Relaxed structures from a DFT study of these cases:
- a Si dangling bond (backed by two Ge and one O) with Sb in place of the Si near the interface of HfO2/SiO2 on Si0.75Ge0.25(001) strained to Si
- a Si dangling bond (backed by two Ge and one O) near the interface of HfO2/SiO2 on Si0.75Ge0.25(001) strained to Si

They can include metastable forms and reference structures, such as a clean host or a free molecule. Learned potentials proposed many of the starting structures, and made any amorphous part.

A periodic cell (Ge22H3Hf33O130SbSi99, charge +2), relaxed in r2SCAN:
288
Lattice="10.8885 0 0 0 10.8885 0 1.0626 -0.3853 38.1647" pbc="T T T"
O 2.842 2.793 0.122
Si 4.048 3.891 0.194
Si 1.965 7.066 0.241
O 8.301 8.157 0.165
Si 9.479 9.279 0.174
Si 1.589 1.778 0.314
Si 7.215 6.979 0.384
Si 7.503 1.819 0.453
Si 9.151 3.591 0.451
Ge 2.844 0.089 1.543
Si 0.229 8.131 1.497
Si 8.521 0.075 1.624
Si 5.685 2.803 1.599
Si 3.063 5.539 1.618
Ge 5.586 8.195 1.613
Ge 8.317 5.39 1.739
Ge 0.057 2.784 1.772
Si 4.297 1.414 2.922
Si 1.528 9.522 2.93
Ge 7.017 9.637 2.937
Ge 1.557 4.243 2.97
Si 9.799 6.808 2.951
Si 6.914 4.11 3.129
Si 4.314 6.836 3.086
Si 9.761 1.315 3.167
Si 0.272 -0.03 4.445
Si 5.611 0.065 4.372
Si 8.342 2.733 4.434
Ge 2.929 2.768 4.364
Si 0.19 5.522 4.442
Si 2.906 8.226 4.368
Ge 8.393 8.182 4.354
Si 5.645 5.506 4.498
Si 6.973 1.383 5.747
Si 1.564 6.871 5.742
Si 1.584 1.387 5.789
Si 4.26 4.137 5.773
Si 9.728 4.112 5.779
Si 7.031 6.852 5.815
Si 9.748 9.543 5.753
Si 4.281 9.571 5.757
Ge 8.357 0.017 7.144
Si 2.962 0.064 7.167
Si 0.208 2.749 7.163
Ge 5.608 2.74 7.152
Ge 2.901 5.501 7.173
Si 8.401 5.493 7.174
Si 5.651 8.218 7.169
Ge 11.065 8.169 7.176
Si 9.733 1.388 8.521
Si 1.539 4.119 8.549
Ge 6.996 4.14 8.54
Si 4.314 6.841 8.541
Ge 1.568 9.587 8.536
Si 4.287 1.39 8.583
Si 9.716 6.819 8.594
Si 7.005 9.551 8.561
Si 5.686 0.047 9.941
Si 11.029 0.017 9.926
Si 2.942 2.809 9.913
Ge 8.353 2.713 9.969
Si 5.626 5.486 9.963
Si 11.09 5.465 9.955
Ge 2.956 8.193 9.971
Si 8.355 8.198 9.954
Si 1.549 1.407 11.136
Si 9.699 4.132 11.287
Si 1.554 6.821 11.329
Si 6.982 6.844 11.295
Si 4.373 9.573 11.289
Si 6.993 1.355 11.406
Si 4.302 4.126 11.367
Si 9.687 9.556 11.36
Ge 2.948 0.116 12.537
Ge 11.053 2.67 12.574
Si 2.966 5.547 12.717
Ge 8.325 5.481 12.727
Si 11.086 8.188 12.696
Si 8.326 -0.016 12.814
Si 5.654 2.745 12.782
Ge 5.679 8.203 12.776
Ge 1.553 4.092 13.897
Si 1.636 9.597 13.884
Si 4.28 1.343 14.092
Si 9.76 1.323 14.073
Si 9.739 6.857 14.093
Si 6.975 4.107 14.181
Si 4.223 6.923 14.195
Ge 7.027 9.536 14.368
Si 0.533 0.174 15.327
Si 2.624 2.518 15.259
Si 10.916 5.223 15.271
Si 8.703 2.965 15.356
Si 3.241 8.777 15.381
Si 5.047 10.436 15.429
Si 5.821 5.763 15.482
O 1.551 1.383 15.732
Si 8.251 7.837 15.66
O 9.812 4.103 15.793
O 7.053 6.758 15.872
H 0.804 5.833 16.366
O 3.049 3.319 16.589
O 8.169 2.177 16.671
O 11.178 10.232 16.711
H 5.301 -0.021 16.831
O 2.453 8.641 16.829
O 5.09 5.428 16.886
O 8.895 8.074 17.137
Si 1.261 9.355 17.71
O 6.465 3.559 17.994
Si 2.578 3.38 18.149
O 10.021 5.898 18.145
Si 7.84 2.714 18.179
O 1.053 3.974 18.229
Si 5.307 4.651 18.293
Si 9.775 7.482 18.391
O 11.207 8.236 18.386
O 9.214 3.464 18.64
O 2.672 1.891 18.733
O 3.82 4.217 18.799
Si 10.489 4.485 18.827
O 1.958 10.267 18.834
O 7.405 1.51 19.129
O 5.958 5.567 19.448
Si 2.061 0.756 19.701
O 8.985 7.722 19.799
O 0.558 1.272 20.046
O 6.654 10.063 20.133
Si 7.516 0.538 20.415
O 10.717 4.739 20.386
O 9.118 0.264 20.561
O 2.93 0.562 21.033
Si 6.389 5.184 20.973
Si 10.374 1.027 21.21
O 7.83 4.517 21.22
Si 9.186 7.987 21.399
Hf 5.989 8.8 21.482
O 5.28 4.151 21.584
O 6.388 6.659 21.665
O 10.369 8.945 21.72
O 7.073 1.198 21.808
O 3.245 5.744 21.814
O 10.018 2.413 22.048
Hf 9.705 4.455 22.006
O 4.14 8.217 22.025
O 9.311 6.575 22.242
O 7.853 8.577 22.221
O 2.853 3.126 22.317
Si 3.884 4.354 22.347
O 1.542 7.685 22.299
O 11.018 0.268 22.489
Si 3.006 7.172 22.521
O 5.372 10.277 22.736
Hf 3.149 1.022 22.955
O 11.288 4.806 23.3
Hf 0.686 9.22 23.275
O 2.573 9.943 23.441
Hf 7.573 6.636 23.502
Hf 6.572 0.838 23.701
O 4.899 1.953 23.746
O 1.581 1.801 23.881
O 3.833 4.59 24.003
O 6.464 5.002 23.971
Hf 10.426 1.525 24.115
O 8.854 4.852 24.102
O 8.4 1.973 24.161
O 3.339 7.197 24.196
O 5.87 7.61 24.192
Hf 1.84 3.816 24.326
Hf 4.425 9.184 24.286
O 11.456 7.814 24.81
Hf 10.425 6.019 24.891
O 8.728 7.443 24.948
O 10.631 10.588 24.887
O 6.21 10.134 25.048
Hf 5.03 5.913 25.136
O 3.705 0.326 25.208
Hf 7.495 3.595 25.167
O 10.991 3.063 25.408
O 1.373 5.466 25.622
O 6.575 1.658 25.707
Hf 4.535 2.19 25.88
O 2.707 2.997 26.05
O 5.58 4.001 26.082
Hf 2.146 7.304 26.161
O 3.706 8.76 26.185
O 6.693 6.256 26.474
O 3.751 6.011 26.661
O 8.595 9.753 26.677
O 9.781 5.976 26.765
Hf 6.812 -0.265 26.913
Hf 8.289 7.572 26.94
Hf 10.513 10.407 26.939
O 1.445 0.763 27.007
O 1.269 9.104 27.021
O 7.987 3.739 27.061
Hf 3.01 10.462 27.055
O 9.915 1.44 27.182
Hf 0.926 2.702 27.302
O 4.679 0.874 27.508
O 6.491 8.793 27.712
Hf 6.498 4.899 28.041
O 1.927 6.882 28.222
O 9.964 7.924 28.177
O 7.256 1.111 28.348
O 10.379 3.893 28.36
Hf 8.865 2.476 28.526
O 2.231 3.769 28.473
O 4.893 3.644 28.601
Hf 3.365 5.454 28.636
O 8.013 6.152 28.704
Hf 9.945 5.836 28.898
O 5.211 6.367 29.001
O 2.759 9.697 29.015
O 10.609 10.316 29.028
Hf 0.824 8.495 29.123
Hf 5.585 1.859 29.347
O 0.911 1.846 29.511
Hf 5.76 8.304 29.538
O 7.284 3.448 29.556
O 5.392 10.452 29.806
O 3.721 1.482 30.06
Hf 2.348 2.946 30.346
O 11.053 6.922 30.275
O 9.258 1.857 30.431
O 2.892 5.097 30.531
O 7.375 8.186 30.524
Hf 10.886 0.47 30.734
Hf 3.591 10.335 30.664
O 9.522 4.64 30.896
O 4.393 8.442 31.046
O 0.918 9.344 31.038
O 5.847 2.473 31.392
Hf 7.917 3.217 31.535
O 1.939 0.834 31.765
O 1.047 3.669 31.806
Si 10.567 4.483 32.106
Si 7.699 8.392 32.09
O 3.494 3.363 32.221
O 7.072 4.905 32.232
Hf 11.149 7.845 32.271
O 9.872 0.072 32.437
O 2.379 7.195 32.42
O 9.158 7.835 32.377
O 7.443 9.94 32.466
Hf 2.5 5.166 32.589
Si 4.823 2.581 32.657
O 7.801 1.698 32.811
O 11.219 5.793 32.778
O 6.489 7.574 32.91
O 3.215 9.819 32.866
Si 8.398 0.229 33.068
Si 2.745 0.455 33.144
O 4.253 1.111 33.072
O 4.715 5.92 33.089
Hf 4.049 7.931 33.094
O 9.755 3.563 33.217
Si 6.363 5.921 33.229
O 5.431 3.311 33.993
O 11.21 8.692 34.083
O 1.924 0.763 34.472
O 2.418 5.157 34.567
O 8.252 0.038 34.703
O 7.174 5.827 34.657
Si 9.97 3.415 34.862
O 3.429 7.569 34.982
O 11.495 2.871 35.229
O 8.795 2.483 35.446
O 9.627 4.888 35.43
O 9.264 7.448 35.418
O 3.481 2.534 35.511
Si 5.104 2.79 35.505
Si 10.77 8.109 35.501
Si 1.947 1.955 35.569
Si 8.484 6.04 35.591
Si 2.44 6.409 35.575
Si 7.793 1.223 35.688
O 6.182 1.561 35.676
O 11.832 6.961 35.914
O 5.441 3.79 36.769
O 10.811 9.198 36.76
O 1.847 1.277 37.053
O 2.843 5.804 37.055
O 7.871 5.972 37.112
O 8.087 0.747 37.214
H 10.744 3.685 37.33
Sb 5.351 9.232 37.944
O 3.818 8.006 37.956

A periodic cell (Ge22H3Hf33O130SbSi99), relaxed in r2SCAN:
288
Lattice="10.8885 0 0 0 10.8885 0 1.0626 -0.3853 38.1647" pbc="T T T"
O 2.845 2.777 0.081
O 8.293 8.149 0.126
Si 4.049 3.876 0.222
Si 9.475 9.268 0.205
Si 1.595 1.764 0.339
Si 1.968 7.067 0.274
Si 7.211 6.974 0.411
Si 7.501 1.81 0.491
Si 9.144 3.576 0.485
Si 0.222 8.118 1.506
Ge 2.831 0.08 1.555
Si 8.518 0.058 1.635
Si 5.675 2.788 1.611
Si 3.065 5.53 1.622
Ge 5.588 8.169 1.628
Ge 8.31 5.389 1.741
Ge 0.064 2.768 1.77
Si 4.291 1.4 2.949
Si 1.522 9.508 2.95
Ge 1.555 4.234 2.991
Si 9.793 6.798 2.98
Ge 7.014 9.624 2.964
Si 6.913 4.101 3.137
Si 4.312 6.819 3.108
Si 9.764 1.302 3.176
Si 5.608 0.053 4.372
Si 8.342 2.721 4.431
Ge 2.923 2.759 4.361
Si 0.197 5.516 4.44
Si 2.902 8.21 4.375
Ge 8.389 8.17 4.356
Si 0.266 -0.041 4.454
Si 5.646 5.49 4.508
Si 1.584 1.377 5.799
Si 6.972 1.375 5.755
Si 4.255 4.123 5.786
Si 9.73 4.103 5.783
Si 7.032 6.841 5.829
Si 1.56 6.862 5.761
Si 9.742 9.531 5.769
Si 4.281 9.559 5.768
Ge 8.355 0.012 7.136
Ge 5.607 2.728 7.144
Si 2.961 0.053 7.165
Si 0.204 2.738 7.16
Ge 2.901 5.493 7.167
Si 8.403 5.481 7.172
Si 5.648 8.205 7.169
Ge 11.062 8.158 7.173
Si 9.731 1.379 8.53
Si 1.538 4.112 8.55
Ge 6.993 4.128 8.543
Ge 1.565 9.577 8.543
Si 4.288 1.381 8.587
Si 4.31 6.831 8.552
Si 9.717 6.808 8.601
Si 7.005 9.544 8.562
Si 5.685 0.036 9.934
Si 11.031 0.01 9.914
Si 2.942 2.8 9.904
Si 5.626 5.476 9.948
Si 8.354 8.191 9.947
Ge 8.352 2.708 9.953
Si 11.089 5.454 9.951
Ge 2.954 8.185 9.961
Si 1.547 1.403 11.137
Si 9.696 4.12 11.29
Si 1.554 6.812 11.331
Si 6.979 6.835 11.294
Si 4.367 9.57 11.292
Si 6.995 1.349 11.4
Si 4.303 4.12 11.362
Si 9.689 9.55 11.357
Ge 2.951 0.112 12.514
Ge 11.05 2.664 12.552
Si 2.968 5.538 12.709
Ge 8.327 5.479 12.7
Si 11.088 8.184 12.687
Si 8.329 -0.019 12.803
Si 5.653 2.736 12.767
Ge 5.675 8.195 12.755
Ge 1.556 4.076 13.894
Si 1.639 9.599 13.881
Si 4.28 1.334 14.084
Si 9.761 1.322 14.072
Si 9.737 6.851 14.086
Si 6.977 4.104 14.168
Si 4.229 6.912 14.192
Ge 7.027 9.526 14.357
Si 2.633 2.503 15.24
Si 10.911 5.213 15.243
Si 0.537 0.176 15.307
Si 8.703 2.969 15.33
Si 3.249 8.77 15.36
Si 5.045 10.419 15.409
Si 5.831 5.758 15.456
Si 8.245 7.834 15.635
O 1.561 1.375 15.751
O 9.809 4.102 15.81
O 7.053 6.752 15.895
H 0.791 5.823 16.349
O 3.061 3.301 16.587
O 8.167 2.191 16.667
O 11.178 10.243 16.712
H 5.283 -0.037 16.817
O 2.462 8.645 16.829
O 5.109 5.405 16.877
O 8.89 8.071 17.132
Si 1.264 9.359 17.686
Si 2.588 3.375 18.131
O 6.465 3.543 18.056
Si 7.851 2.71 18.168
O 1.062 3.967 18.24
O 10.026 5.902 18.169
Si 5.307 4.648 18.283
Si 9.778 7.492 18.37
O 11.21 8.246 18.388
O 9.219 3.46 18.66
O 2.679 1.897 18.753
O 3.82 4.217 18.802
Si 10.496 4.481 18.815
O 1.953 10.26 18.841
O 7.445 1.492 19.125
O 5.944 5.572 19.453
Si 2.059 0.75 19.689
O 8.996 7.73 19.8
O 0.557 1.27 20.054
O 6.66 10.063 20.145
Si 7.525 0.539 20.416
O 10.723 4.725 20.387
O 9.12 0.247 20.604
O 2.92 0.559 21.039
Si 6.383 5.18 20.966
Si 10.382 1.023 21.22
O 7.827 4.522 21.238
Si 9.19 7.982 21.394
Hf 5.994 8.79 21.475
O 5.28 4.147 21.595
O 6.38 6.651 21.673
O 7.067 1.205 21.807
O 3.246 5.745 21.825
O 10.362 8.943 21.751
Hf 9.711 4.453 21.994
O 4.143 8.218 22.045
O 10.023 2.407 22.065
O 9.317 6.57 22.245
O 7.851 8.563 22.222
O 2.848 3.128 22.326
O 1.544 7.684 22.313
Si 3.884 4.353 22.352
O 11.037 0.269 22.5
Si 3.008 7.172 22.532
O 5.385 10.266 22.738
Hf 3.143 1.02 22.949
O 11.287 4.802 23.308
Hf 0.688 9.222 23.289
Hf 7.576 6.625 23.498
O 2.579 9.942 23.452
Hf 6.573 0.837 23.696
O 4.897 1.945 23.746
O 1.586 1.8 23.895
O 3.835 4.587 24.01
O 6.465 4.994 23.98
Hf 10.43 1.526 24.121
O 8.854 4.85 24.113
O 8.403 1.967 24.168
O 3.34 7.194 24.208
O 5.874 7.602 24.204
Hf 1.841 3.814 24.334
Hf 4.433 9.181 24.289
O 11.457 7.814 24.823
Hf 10.424 6.018 24.896
O 10.631 10.587 24.896
O 8.725 7.438 24.951
Hf 5.034 5.908 25.145
O 6.216 10.133 25.052
O 3.712 0.32 25.22
Hf 7.497 3.592 25.174
O 10.994 3.059 25.419
O 1.374 5.465 25.628
O 6.575 1.656 25.707
Hf 4.537 2.182 25.883
O 2.712 2.995 26.059
O 5.582 3.996 26.091
Hf 2.151 7.301 26.171
O 3.711 8.757 26.192
O 6.695 6.255 26.484
O 3.754 6.007 26.668
O 8.598 9.752 26.685
O 9.784 5.978 26.77
Hf 6.814 -0.262 26.918
Hf 8.293 7.569 26.946
O 1.451 0.759 27.011
O 1.275 9.103 27.03
Hf 10.517 10.403 26.951
O 7.991 3.739 27.067
Hf 3.015 10.457 27.067
O 9.919 1.436 27.193
Hf 0.933 2.698 27.316
O 4.687 0.872 27.514
O 6.489 8.799 27.718
Hf 6.504 4.897 28.052
O 1.938 6.885 28.231
O 9.968 7.927 28.182
O 7.262 1.114 28.351
O 10.385 3.895 28.362
Hf 8.872 2.477 28.538
O 2.236 3.771 28.478
O 4.9 3.649 28.613
Hf 3.373 5.453 28.651
O 8.018 6.154 28.71
Hf 9.95 5.836 28.912
O 5.218 6.369 29.007
O 2.765 9.702 29.029
O 10.614 10.316 29.035
Hf 0.828 8.493 29.139
Hf 5.593 1.861 29.364
O 0.918 1.848 29.509
Hf 5.76 8.309 29.55
O 7.294 3.451 29.563
O 5.404 10.465 29.821
O 3.723 1.487 30.056
O 11.063 6.918 30.275
O 9.271 1.86 30.433
Hf 2.352 2.95 30.358
O 2.898 5.094 30.537
O 7.376 8.186 30.528
Hf 10.894 0.471 30.746
Hf 3.601 10.342 30.682
O 9.532 4.646 30.895
O 4.396 8.449 31.049
O 0.913 9.342 31.048
O 5.847 2.484 31.397
Hf 7.923 3.223 31.554
O 1.942 0.835 31.763
O 1.048 3.668 31.81
Si 10.57 4.483 32.114
Si 7.704 8.386 32.097
O 3.496 3.361 32.225
O 7.071 4.91 32.23
Hf 11.157 7.849 32.302
O 9.875 0.075 32.438
O 2.385 7.193 32.42
O 9.165 7.825 32.364
O 7.456 9.934 32.47
Hf 2.506 5.164 32.614
Si 4.826 2.582 32.671
O 7.8 1.688 32.791
O 11.226 5.793 32.78
O 6.492 7.572 32.913
O 3.208 9.817 32.865
O 4.257 1.099 33.044
Si 8.401 0.227 33.082
O 4.718 5.921 33.09
Hf 4.047 7.929 33.122
Si 2.744 0.456 33.152
O 9.748 3.565 33.213
Si 6.367 5.918 33.243
O 5.434 3.306 34.001
O 11.194 8.702 34.093
O 1.921 0.763 34.47
O 2.428 5.159 34.574
O 8.254 0.043 34.706
O 7.176 5.822 34.66
Si 9.97 3.414 34.875
O 3.418 7.56 34.977
O 11.498 2.867 35.212
O 8.782 2.484 35.42
O 9.627 4.893 35.416
O 9.256 7.449 35.399
O 3.48 2.529 35.481
Si 5.106 2.786 35.529
Si 10.757 8.115 35.523
Si 1.949 1.948 35.588
Si 8.481 6.042 35.616
Si 2.433 6.403 35.606
Si 7.793 1.22 35.712
O 6.182 1.55 35.663
O 11.818 6.949 35.88
O 5.445 3.783 36.778
O 10.816 9.191 36.772
O 1.856 1.264 37.054
O 2.823 5.802 37.072
O 7.868 5.967 37.119
O 8.102 0.756 37.222
H 10.705 3.634 37.335
O 3.817 7.989 37.911
Sb 5.353 9.223 37.995

A periodic cell (Ge22H3Hf33O130SbSi99), relaxed in HSE06:
288
Lattice="10.8885 0 0 0 10.8885 0 1.0626 -0.3853 38.1647" pbc="T T T"
O 2.844 2.771 0.105
Si 4.045 3.869 0.234
O 8.292 8.151 0.151
Si 9.475 9.264 0.215
Si 1.966 7.072 0.278
Si 1.597 1.756 0.35
Si 7.208 6.978 0.42
Si 7.495 1.807 0.506
Si 9.132 3.568 0.503
Si 0.222 8.116 1.514
Ge 2.832 0.075 1.568
Si 8.516 0.055 1.64
Si 5.671 2.786 1.624
Si 3.061 5.529 1.622
Ge 5.58 8.171 1.636
Ge 0.059 2.763 1.776
Ge 8.305 5.387 1.751
Si 4.29 1.398 2.958
Ge 1.55 4.235 2.99
Si 9.793 6.796 2.984
Si 1.518 9.506 2.957
Ge 7.01 9.625 2.968
Si 6.907 4.099 3.146
Si 4.308 6.813 3.113
Si 9.761 1.297 3.182
Si 5.606 0.052 4.376
Si 8.34 2.72 4.43
Ge 2.919 2.761 4.36
Si 0.193 5.515 4.441
Si 2.9 8.208 4.375
Ge 8.386 8.169 4.355
Si 0.264 -0.043 4.458
Si 5.641 5.489 4.512
Si 1.58 1.377 5.798
Si 6.969 1.375 5.753
Si 4.25 4.123 5.785
Si 9.727 4.102 5.78
Si 7.029 6.841 5.828
Si 1.557 6.862 5.757
Si 9.74 9.53 5.767
Si 4.278 9.558 5.767
Ge 8.353 0.013 7.131
Ge 5.604 2.728 7.139
Si 2.959 0.055 7.159
Si 0.202 2.738 7.155
Ge 2.898 5.495 7.163
Si 8.402 5.481 7.167
Si 5.646 8.206 7.165
Ge 11.06 8.157 7.168
Si 9.73 1.38 8.522
Si 1.534 4.112 8.542
Ge 6.991 4.13 8.536
Si 4.309 6.832 8.544
Ge 1.563 9.579 8.536
Si 4.284 1.381 8.581
Si 9.715 6.807 8.595
Si 7.003 9.545 8.555
Si 5.684 0.038 9.924
Si 11.028 0.011 9.903
Ge 8.35 2.709 9.944
Si 2.939 2.803 9.893
Si 5.622 5.479 9.937
Si 11.088 5.455 9.941
Si 8.352 8.193 9.934
Ge 2.954 8.188 9.952
Si 1.544 1.405 11.121
Si 4.3 4.123 11.348
Si 9.695 4.124 11.277
Si 1.552 6.814 11.319
Si 6.975 6.839 11.276
Si 4.369 9.573 11.281
Si 9.687 9.552 11.342
Si 6.991 1.35 11.39
Ge 2.951 0.118 12.496
Ge 11.047 2.665 12.535
Si 5.649 2.739 12.75
Si 2.971 5.545 12.692
Ge 8.323 5.486 12.68
Ge 5.676 8.198 12.741
Si 11.085 8.187 12.669
Si 8.328 -0.018 12.787
Ge 1.556 4.082 13.87
Si 1.638 9.6 13.859
Si 4.278 1.339 14.066
Si 9.758 1.323 14.055
Si 6.974 4.11 14.143
Si 9.731 6.858 14.065
Si 4.231 6.917 14.179
Ge 7.029 9.527 14.34
Si 2.629 2.508 15.219
Si 10.902 5.216 15.213
Si 0.538 0.18 15.28
Si 8.695 2.973 15.304
Si 3.251 8.777 15.334
Si 5.836 5.762 15.439
Si 5.046 10.423 15.381
Si 8.245 7.837 15.621
O 1.557 1.381 15.713
O 9.798 4.107 15.768
O 7.056 6.756 15.872
H 0.77 5.82 16.328
O 8.157 2.206 16.643
O 3.047 3.301 16.57
O 11.187 10.252 16.687
H 5.283 -0.04 16.79
O 2.471 8.661 16.805
O 5.125 5.399 16.86
O 8.893 8.071 17.116
Si 1.273 9.372 17.66
Si 7.854 2.716 18.147
Si 2.58 3.385 18.113
O 6.462 3.536 18.056
O 1.062 3.987 18.228
O 10.039 5.919 18.164
Si 5.309 4.646 18.268
Si 9.788 7.506 18.354
O 11.217 8.261 18.358
O 9.217 3.48 18.625
O 2.66 1.912 18.742
O 3.819 4.221 18.774
Si 10.495 4.493 18.801
O 1.958 10.272 18.816
O 7.471 1.494 19.107
O 5.939 5.567 19.443
Si 2.051 0.757 19.671
O 9.018 7.753 19.787
O 11.435 1.256 20.042
O 6.654 10.076 20.127
Si 7.522 0.546 20.401
O 10.705 4.715 20.375
O 9.112 0.249 20.61
O 2.913 0.577 21.018
Si 6.37 5.185 20.959
Si 10.378 1.023 21.214
O 7.81 4.53 21.242
Si 9.188 7.984 21.384
Hf 5.988 8.794 21.449
O 5.263 4.163 21.59
O 6.364 6.657 21.66
O 7.053 1.211 21.787
O 3.234 5.762 21.828
O 10.347 8.941 21.781
Hf 9.699 4.457 21.985
O 4.145 8.228 22.04
O 10.022 2.407 22.055
O 9.304 6.569 22.226
O 7.84 8.554 22.195
O 2.841 3.149 22.328
O 1.55 7.708 22.31
Si 3.874 4.372 22.351
O 11.035 0.275 22.493
Si 3.008 7.191 22.531
O 5.407 10.254 22.733
Hf 3.124 1.036 22.928
O 11.265 4.801 23.308
Hf 0.692 9.235 23.292
O 2.589 9.96 23.441
Hf 7.565 6.631 23.483
Hf 6.569 0.846 23.678
O 4.879 1.931 23.73
O 1.576 1.819 23.877
O 3.829 4.601 24.006
O 6.459 5.005 23.984
Hf 10.427 1.541 24.109
O 8.843 4.861 24.103
O 8.396 1.98 24.159
O 3.34 7.211 24.203
O 5.87 7.603 24.207
Hf 1.834 3.828 24.333
Hf 4.436 9.192 24.285
O 11.452 7.826 24.82
Hf 10.414 6.03 24.887
O 8.717 7.434 24.941
O 10.634 10.61 24.894
O 6.213 10.151 25.049
Hf 5.032 5.913 25.15
O 3.704 0.325 25.23
Hf 7.488 3.604 25.174
O 10.996 3.06 25.417
O 1.365 5.48 25.612
O 6.564 1.673 25.682
Hf 4.527 2.181 25.865
O 2.704 3.002 26.048
O 5.574 4.002 26.09
Hf 2.147 7.311 26.169
O 3.7 8.768 26.184
O 6.689 6.26 26.489
O 3.744 6.02 26.666
O 8.603 9.759 26.679
O 9.778 5.99 26.763
Hf 6.82 -0.253 26.91
Hf 8.293 7.572 26.941
Hf 10.521 10.421 26.949
O 1.452 0.766 27.019
O 1.274 9.114 27.033
O 7.977 3.745 27.069
Hf 3.014 10.462 27.073
O 9.924 1.448 27.203
Hf 0.93 2.703 27.317
O 4.686 0.891 27.507
O 6.499 8.816 27.721
Hf 6.503 4.909 28.057
O 1.933 6.891 28.225
O 9.968 7.924 28.179
O 7.254 1.131 28.338
O 10.379 3.905 28.359
Hf 8.866 2.489 28.539
O 2.235 3.774 28.477
O 4.902 3.671 28.629
Hf 3.37 5.459 28.65
O 8.018 6.164 28.705
Hf 9.95 5.849 28.904
O 5.209 6.388 29.004
O 2.766 9.706 29.035
O 10.616 10.318 29.029
Hf 0.824 8.5 29.136
Hf 5.589 1.871 29.36
O 0.915 1.857 29.521
O 7.292 3.455 29.569
Hf 5.763 8.325 29.551
O 5.398 10.474 29.808
O 3.725 1.497 30.058
O 11.058 6.925 30.27
O 9.259 1.856 30.427
Hf 2.351 2.959 30.359
O 2.887 5.094 30.532
O 7.374 8.207 30.536
Hf 10.888 0.473 30.743
Hf 3.604 10.355 30.685
O 9.539 4.631 30.916
O 0.896 9.345 31.044
O 4.41 8.472 31.057
O 5.852 2.48 31.404
Hf 7.924 3.225 31.558
O 1.943 0.829 31.764
O 1.061 3.671 31.822
Si 10.581 4.478 32.129
Si 7.712 8.397 32.101
O 3.509 3.375 32.216
O 7.076 4.908 32.248
Hf 11.159 7.85 32.303
O 9.878 0.086 32.439
O 2.396 7.2 32.42
O 9.17 7.835 32.358
O 7.465 9.94 32.485
Hf 2.514 5.173 32.614
Si 4.826 2.585 32.671
O 7.813 1.694 32.797
O 11.239 5.796 32.772
O 6.508 7.577 32.916
O 3.213 9.825 32.865
O 4.247 1.107 33.038
Si 8.411 0.235 33.089
O 4.735 5.938 33.098
Hf 4.055 7.937 33.124
Si 2.741 0.459 33.153
O 9.775 3.568 33.24
Si 6.381 5.928 33.252
O 5.424 3.297 34.009
O 11.188 8.696 34.097
O 1.921 0.77 34.471
O 2.439 5.179 34.572
O 8.264 0.051 34.712
O 7.187 5.833 34.668
Si 9.985 3.413 34.898
O 3.431 7.574 34.979
O 11.51 2.866 35.243
O 8.8 2.477 35.434
O 9.625 4.886 35.44
O 9.269 7.44 35.413
O 3.487 2.514 35.496
Si 5.109 2.776 35.537
Si 10.764 8.114 35.532
Si 1.956 1.939 35.602
Si 8.487 6.042 35.63
Si 2.448 6.418 35.606
Si 7.804 1.223 35.721
O 6.195 1.552 35.663
O 11.835 6.961 35.885
O 5.444 3.764 36.791
O 10.816 9.182 36.785
O 1.87 1.246 37.062
O 2.835 5.818 37.071
O 7.868 5.976 37.128
O 8.098 0.764 37.233
H 10.684 3.621 37.349
O 3.811 8.001 37.938
Sb 5.347 9.222 38.014
